Relaxed structures: Amm2 SrNb6O16(010) on C2/m As2Te3(001)

1 cell of SrNb6O16(010) on 2 of As2Te3(001), with [100] along [010]; the film is strained by +4.2% and −1.0% in the plane and −1.1% along its normal. The learned potential PET-MAD placed the film on the substrate, for up to three pairs of terminations. DFT then relaxed up to 6 Å on each side of the interface, with the rest of the substrate held and the rest of the film rigid, and the same atoms of each slab alone.

The interface (24 As, 24 Nb, 64 O, 4 Sr and 36 Te atoms), relaxed in r2SCAN+rVV10:
152
Lattice="4.0217 0 0 0 14.6534 0 0 0 64" pbc="T T F"
As 2.025 6.978 6.91
As 0.015 14.304 6.91
Te 0.003 2.103 7.757
Te 2.014 9.429 7.757
Te 0.014 5.908 8.348
Te 2.025 13.234 8.348
As 2.007 1.299 9.727
As 4.018 8.626 9.727
Te 2.012 3.805 10.823
Te 0.001 11.132 10.823
Te 4.02 0.297 11.479
Te 2.009 7.623 11.479
As 0 2.824 12.575
As 2.011 10.151 12.575
Te 0 5.442 14.035
Te 2.011 12.769 14.035
Te 2.011 1.92 14.507
Te 0 9.246 14.507
As 2.011 4.353 15.533
As 0 11.679 15.533
As 0 0.545 16.787
As 2.011 7.871 16.787
Te 0 2.978 17.813
Te 2.011 10.305 17.813
Te 0 6.782 18.285
Te 2.011 14.108 18.285
As 2.011 2.074 19.744
As 0 9.4 19.744
Te 2.011 4.606 20.83
Te 0 11.932 20.83
Te 0 1.101 21.48
Te 2.011 8.428 21.48
As 0 3.634 22.565
As 2.011 10.96 22.565
Te 0 6.252 24.025
Te 2.011 13.579 24.025
Te 2.011 2.729 24.496
Te 0 10.056 24.496
As 2.011 5.162 25.523
As 0 12.489 25.523
As 0 1.354 26.777
As 2.011 8.681 26.777
Te 0 3.788 27.803
Te 2.011 11.114 27.803
Te 2.011 0.265 28.275
Te 0 7.591 28.275
As 2.011 2.883 29.734
As 0 10.21 29.734
Te 0.006 12.719 30.851
Te 2.012 5.3 30.993
Te 4.019 1.79 31.405
Te 2.013 9.2 31.453
As 0.01 4.143 32.649
As 2.027 11.649 32.678
Te 1.991 14.358 33.922
Te 0.003 10.748 34.448
Te 2.013 3.155 34.5
Te 0.028 6.853 34.466
As 2.03 5.44 35.623
As 4.019 13.746 35.566
O 3.99 0.529 36.612
O 0.019 9.698 37.167
O 2.035 11.787 37.193
O 2.036 7.761 37.309
Nb 3.851 7.88 37.437
Nb 3.822 11.664 37.357
O 0.037 5.783 37.651
Nb 3.781 0.739 38.527
O 0.029 2.679 38.544
O 0.017 13.324 38.543
O 2.004 0.746 38.621
Nb 0.225 4.494 38.938
O 2.067 4.628 39.147
O 0.034 7.993 39.334
O 0.023 11.065 39.314
O 0.007 0.171 40.532
O 2.068 9.436 40.538
Nb 0.239 12.792 40.544
Nb 0.253 9.606 40.58
O 2.017 12.724 40.566
O 0.053 5.349 40.721
Sr 2.073 6.859 40.7
O 0.088 11.065 41.842
O 0.032 8.122 41.898
O 4.016 2.645 42.017
O 2.046 4.722 42.337
O 1.995 0.746 42.533
Nb 3.778 0.764 42.48
Nb 3.856 4.474 42.455
O 0.015 13.354 42.58
O 0.041 6.027 43.712
O 2.003 8.071 43.759
Nb 3.785 8.095 43.811
Nb 0.211 11.798 43.836
O 2.025 12.04 43.954
O 0.029 9.961 44.209
O 0.017 0.726 44.403
O 0.028 3.721 44.43
O 2.046 2.072 45.696
Nb 0.225 2.252 45.696
O 2.024 5.344 45.699
Nb 0.244 5.411 45.697
O 0.047 7.466 45.697
O 0.03 12.543 45.699
Sr 2.051 14.143 45.695
O 0.017 0.725 46.991
O 0.051 3.722 46.969
O 0.003 9.963 47.188
O 2.046 12.049 47.441
O 1.995 8.072 47.637
Nb 3.778 8.091 47.583
Nb 3.856 11.8 47.558
O 0.015 6.027 47.684
O 0.041 13.354 48.816
O 2.003 0.744 48.863
Nb 3.785 0.769 48.914
Nb 0.211 4.471 48.94
O 2.025 4.713 49.057
O 0.029 2.634 49.313
O 0.017 8.053 49.506
O 0.028 11.047 49.533
O 0.047 0.139 50.801
O 0.03 5.216 50.802
Sr 2.051 6.816 50.799
O 2.046 9.398 50.8
Nb 0.225 9.579 50.8
Nb 0.244 12.738 50.801
O 2.024 12.671 50.803
O 0.012 11.069 52.029
O 0.009 8.113 52.143
O 0.039 2.524 52.182
Nb 3.865 4.357 52.542
O 2.059 4.528 52.468
Nb 3.805 0.699 52.713
O 0.037 13.385 52.823
O 2.003 0.67 52.906
O 0.069 5.888 53.775
O 2 7.917 53.994
O 2.018 11.805 53.991
Nb 3.781 8.031 54.11
Nb 0.172 11.646 54.066
O 0.214 3.566 54.561
O 4.008 9.838 54.599
O 4.006 0.849 54.716
Sr 2.018 14.043 55.216
O 0.004 12.718 55.554
Nb 0.327 5.424 55.718
O 2.119 5.298 55.794
O 0.057 7.25 55.924
Nb 0.226 2.396 55.975
O 2.02 1.88 56.322
O 0.062 3.906 57.06

The strained slab of Amm2 SrNb6O16(010) alone (24 Nb, 64 O and 4 Sr atoms), relaxed in r2SCAN+rVV10:
92
Lattice="4.0217 0 0 0 14.6534 0 0 0 33.6" pbc="T T F"
O 3.977 0.573 6.583
O 0.091 9.887 6.95
O 2.063 7.959 7.123
O 2.13 11.903 7.096
O 0.064 6.031 7.33
Nb 3.856 7.964 7.414
Nb 3.877 11.701 7.511
Nb 3.93 0.859 8.263
O 0.093 2.985 8.385
O 2.086 0.92 8.598
O 0.097 13.354 8.573
Nb 0.205 4.732 8.742
O 2.066 5.028 8.952
O 3.978 8.082 9.252
O 3.952 11.044 9.318
O 0.049 0.159 10.617
O 2.024 9.429 10.571
O 2.017 12.677 10.592
Nb 0.235 12.897 10.578
O 0.048 5.308 10.686
Nb 0.217 9.633 10.668
Sr 2.054 6.82 10.768
O 0.012 8.107 11.889
O 0.071 11.059 11.877
O 0.002 2.66 12.085
O 2.055 4.725 12.359
Nb 3.787 0.767 12.502
Nb 3.864 4.476 12.477
O 2.004 0.748 12.556
O 0.023 13.357 12.603
O 0.05 6.03 13.735
O 2.011 8.074 13.781
Nb 3.794 8.098 13.833
Nb 0.22 11.8 13.858
O 2.033 12.042 13.976
O 0.038 9.963 14.232
O 0.026 0.729 14.425
O 0.036 3.723 14.452
O 2.054 2.074 15.718
Nb 0.234 2.255 15.719
O 2.032 5.347 15.722
Nb 0.253 5.414 15.72
O 0.055 7.469 15.719
O 0.038 12.545 15.721
Sr 2.06 14.146 15.718
O 0.025 0.728 17.013
O 0.06 3.725 16.992
O 0.012 9.966 17.21
O 2.055 12.051 17.463
Nb 3.787 8.093 17.605
Nb 3.864 11.803 17.581
O 0.023 6.03 17.706
O 2.004 8.075 17.659
O 0.05 13.356 18.838
O 2.011 0.747 18.885
Nb 3.794 0.771 18.937
Nb 0.22 4.474 18.962
O 2.033 4.716 19.08
O 0.038 2.637 19.335
O 0.026 8.056 19.529
O 0.036 11.05 19.556
O 0.055 0.142 20.823
O 0.038 5.219 20.825
Sr 2.06 6.819 20.821
O 2.054 9.401 20.822
Nb 0.234 9.582 20.822
Nb 0.253 12.741 20.823
O 2.032 12.674 20.825
O 0.02 11.071 22.051
O 0.048 2.527 22.204
O 0.018 8.116 22.165
O 2.068 4.53 22.491
Nb 3.874 4.36 22.565
Nb 3.814 0.702 22.735
O 0.045 13.387 22.846
O 2.011 0.672 22.928
O 0.078 5.891 23.797
O 2.009 7.92 24.017
O 2.026 11.808 24.013
Nb 3.789 8.034 24.133
Nb 0.181 11.649 24.088
O 0.223 3.568 24.584
O 4.017 9.841 24.621
O 4.015 0.852 24.738
Sr 2.026 14.046 25.239
O 0.013 12.721 25.576
Nb 0.335 5.426 25.74
O 2.128 5.3 25.816
O 0.066 7.252 25.946
Nb 0.235 2.399 25.997
O 2.029 1.883 26.344
O 0.07 3.909 27.082

The interface (24 As, 24 Nb, 64 O, 4 Sr and 36 Te atoms), relaxed in r2SCAN+rVV10:
152
Lattice="4.0217 0 0 0 14.6534 0 0 0 64" pbc="T T F"
As 2.025 6.978 6.939
As 0.015 14.304 6.939
Te 0.003 2.103 7.785
Te 2.014 9.429 7.785
Te 0.014 5.908 8.376
Te 2.025 13.234 8.376
As 2.007 1.299 9.755
As 4.018 8.626 9.755
Te 2.012 3.805 10.851
Te 0.001 11.132 10.851
Te 4.02 0.297 11.507
Te 2.009 7.623 11.507
As 0 2.824 12.604
As 2.011 10.151 12.604
Te 0 5.442 14.063
Te 2.011 12.769 14.063
Te 2.011 1.92 14.535
Te 0 9.246 14.535
As 2.011 4.353 15.561
As 0 11.679 15.561
As 0 0.545 16.815
As 2.011 7.871 16.815
Te 0 2.978 17.841
Te 2.011 10.305 17.841
Te 0 6.782 18.313
Te 2.011 14.108 18.313
As 2.011 2.074 19.773
As 0 9.4 19.773
Te 2.011 4.606 20.858
Te 0 11.932 20.858
Te 0 1.101 21.508
Te 2.011 8.428 21.508
As 0 3.634 22.593
As 2.011 10.96 22.593
Te 0 6.252 24.053
Te 2.011 13.579 24.053
Te 2.011 2.729 24.524
Te 0 10.056 24.524
As 2.011 5.162 25.551
As 0 12.489 25.551
As 0 1.354 26.805
As 2.011 8.681 26.805
Te 0 3.788 27.831
Te 2.011 11.114 27.831
Te 2.011 0.265 28.303
Te 0 7.591 28.303
As 2.011 2.883 29.762
As 0 10.21 29.762
Te 2.007 5.388 30.875
Te 4.013 12.741 30.857
Te 4.02 1.847 31.461
Te 2.014 9.266 31.522
As 4.015 4.329 32.539
As 2.042 11.777 32.658
Te 4.007 7.113 33.652
Te 2.023 14.397 34.117
Te 4.009 10.919 34.54
Te 2.005 3.552 34.552
As 1.991 6.06 35.063
As 0.01 13.316 35.594
O 2.045 8.838 36.55
O 0.001 6.862 37.395
Nb 2.219 7.296 37.633
O 2.046 12.18 37.612
O 0.084 10.235 37.85
Nb 2.315 10.327 37.867
O 1.988 2.973 38.041
Sr 3.974 4.307 38.277
O 1.985 5.76 38.887
O 2.014 0.105 38.968
O 2.187 8.521 39.05
Nb 1.829 1.918 39.534
Nb 1.782 12.949 39.48
O 4.015 2.079 39.617
O 4.016 12.868 39.556
O 2.062 10.858 39.806
O 4.007 5.582 40.694
O 2.046 3.651 40.777
Nb 1.784 5.618 40.875
Nb 2.286 9.284 41.035
O 0.072 9.483 41.116
O 2.06 7.461 41.401
O 2.037 13.047 41.435
O 2.067 1.339 41.56
O 0.039 2.95 42.788
Nb 2.281 3.017 42.786
O 2.084 5.071 42.786
O 2.067 10.148 42.788
Sr 0.067 11.749 42.784
O 0.061 14.33 42.785
Nb 2.262 14.511 42.785
O 2.088 1.327 44.058
O 2.054 12.984 44.079
O 2.04 7.569 44.277
O 0.061 9.654 44.53
Nb 1.871 9.406 44.647
O 0.01 5.678 44.726
Nb 1.793 5.696 44.672
O 2.052 3.633 44.773
O 2.078 10.959 45.905
Nb 2.248 2.076 46.029
O 0.018 13.003 45.951
Nb 1.8 13.027 46.003
O 0.04 2.318 46.146
O 2.066 0.239 46.402
O 2.054 5.659 46.595
O 2.065 8.653 46.622
O 2.067 2.821 47.891
Sr 0.067 4.422 47.888
O 0.061 7.004 47.889
Nb 2.262 7.184 47.889
O 0.039 10.276 47.892
Nb 2.281 10.343 47.89
O 2.084 12.398 47.889
O 2.054 5.657 49.183
O 2.088 8.654 49.162
O 2.04 0.242 49.38
O 0.061 2.327 49.633
Nb 1.871 2.079 49.751
O 0.01 13.004 49.829
Nb 1.793 13.023 49.776
O 2.052 10.959 49.877
O 2.078 3.632 51.008
O 0.018 5.676 51.055
Nb 1.8 5.701 51.107
Nb 2.248 9.403 51.132
O 0.04 9.645 51.25
O 2.066 7.566 51.506
O 2.083 1.341 51.744
O 2.071 13.001 51.713
Sr 0.078 11.733 52.827
O 2.073 10.214 52.937
Nb 2.297 14.549 52.9
O 0.05 2.973 53.036
Nb 2.284 3.203 53.04
O 2.096 5.094 53.001
O 0.08 14.343 52.984
O 2.172 1.287 54.312
O 1.997 13.006 54.331
O 0.07 9.967 54.682
Nb 1.934 9.662 54.883
O 2.043 3.623 55.061
O 0.02 5.835 55.058
O 2.022 7.91 55.233
Nb 1.864 5.771 55.398
Nb 2.287 1.94 56.09
Nb 1.847 12.895 56.163
O 2.088 10.958 56.307
O 0.046 12.873 56.44
O 0.023 2.134 56.488
O 2.072 0.128 56.72
O 1.918 5.512 57.083

The strained slab of Amm2 SrNb6O16(010) alone (24 Nb, 64 O and 4 Sr atoms), relaxed in r2SCAN+rVV10:
92
Lattice="4.0217 0 0 0 14.6534 0 0 0 33.6" pbc="T T F"
O 2.02 8.822 6.517
O 3.977 6.786 7.247
Nb 2.194 7.314 7.598
O 2.052 12.169 7.654
O 0.073 10.223 7.784
Nb 2.303 10.339 7.845
O 1.961 2.984 8.043
Sr 3.941 4.313 8.365
O 1.95 5.783 8.884
O 1.999 0.101 9.004
O 2.263 8.485 9.01
Nb 1.812 1.918 9.533
Nb 1.782 12.941 9.481
O 3.998 2.078 9.627
O 4.019 12.831 9.6
O 2.055 10.813 9.797
O 3.99 5.593 10.701
O 2.039 3.663 10.767
Nb 1.771 5.629 10.876
Nb 2.295 9.292 11.043
O 0.081 9.473 11.122
O 2.047 7.468 11.389
O 2.047 13.037 11.45
O 2.066 1.352 11.564
O 0.045 2.954 12.786
Nb 2.287 3.021 12.784
O 2.09 5.076 12.783
O 2.073 10.153 12.785
Sr 0.073 11.753 12.782
O 0.067 14.335 12.782
Nb 2.268 14.515 12.783
O 2.094 1.332 14.056
O 2.059 12.988 14.077
O 2.046 7.573 14.274
O 0.067 9.659 14.527
Nb 1.877 9.41 14.645
O 0.016 5.682 14.723
Nb 1.799 5.7 14.669
O 2.058 3.637 14.77
O 2.084 10.964 15.902
O 0.024 13.007 15.949
Nb 2.254 2.081 16.026
Nb 1.806 13.032 16.001
O 0.046 2.323 16.144
O 2.072 0.244 16.399
O 2.06 5.663 16.593
O 2.071 8.657 16.62
O 2.073 2.826 17.889
Sr 0.073 4.426 17.885
O 0.067 7.008 17.886
Nb 2.268 7.189 17.886
O 0.045 10.281 17.889
Nb 2.287 10.348 17.887
O 2.09 12.402 17.887
O 2.059 5.662 19.18
O 2.094 8.659 19.16
O 2.046 0.246 19.378
O 0.067 2.332 19.631
Nb 1.877 2.084 19.748
O 0.016 13.009 19.827
Nb 1.799 13.027 19.773
O 2.058 10.964 19.874
O 2.084 3.637 21.006
O 0.024 5.681 21.052
Nb 1.806 5.705 21.104
Nb 2.254 9.408 21.13
O 0.046 9.65 21.247
O 2.072 7.571 21.503
O 2.089 1.345 21.741
O 2.077 13.006 21.71
Sr 0.084 11.737 22.824
O 2.079 10.218 22.934
Nb 2.303 14.554 22.898
O 0.056 2.978 23.033
Nb 2.29 3.208 23.038
O 2.102 5.098 22.998
O 0.086 14.348 22.982
O 2.178 1.292 24.309
O 2.003 13.01 24.329
O 0.076 9.972 24.679
Nb 1.94 9.666 24.881
O 2.049 3.628 25.058
O 0.026 5.84 25.055
O 2.028 7.915 25.23
Nb 1.87 5.775 25.396
Nb 2.293 1.945 26.087
Nb 1.853 12.9 26.161
O 2.094 10.963 26.304
O 0.052 12.878 26.438
O 0.029 2.138 26.486
O 2.078 0.132 26.718
O 1.924 5.516 27.08
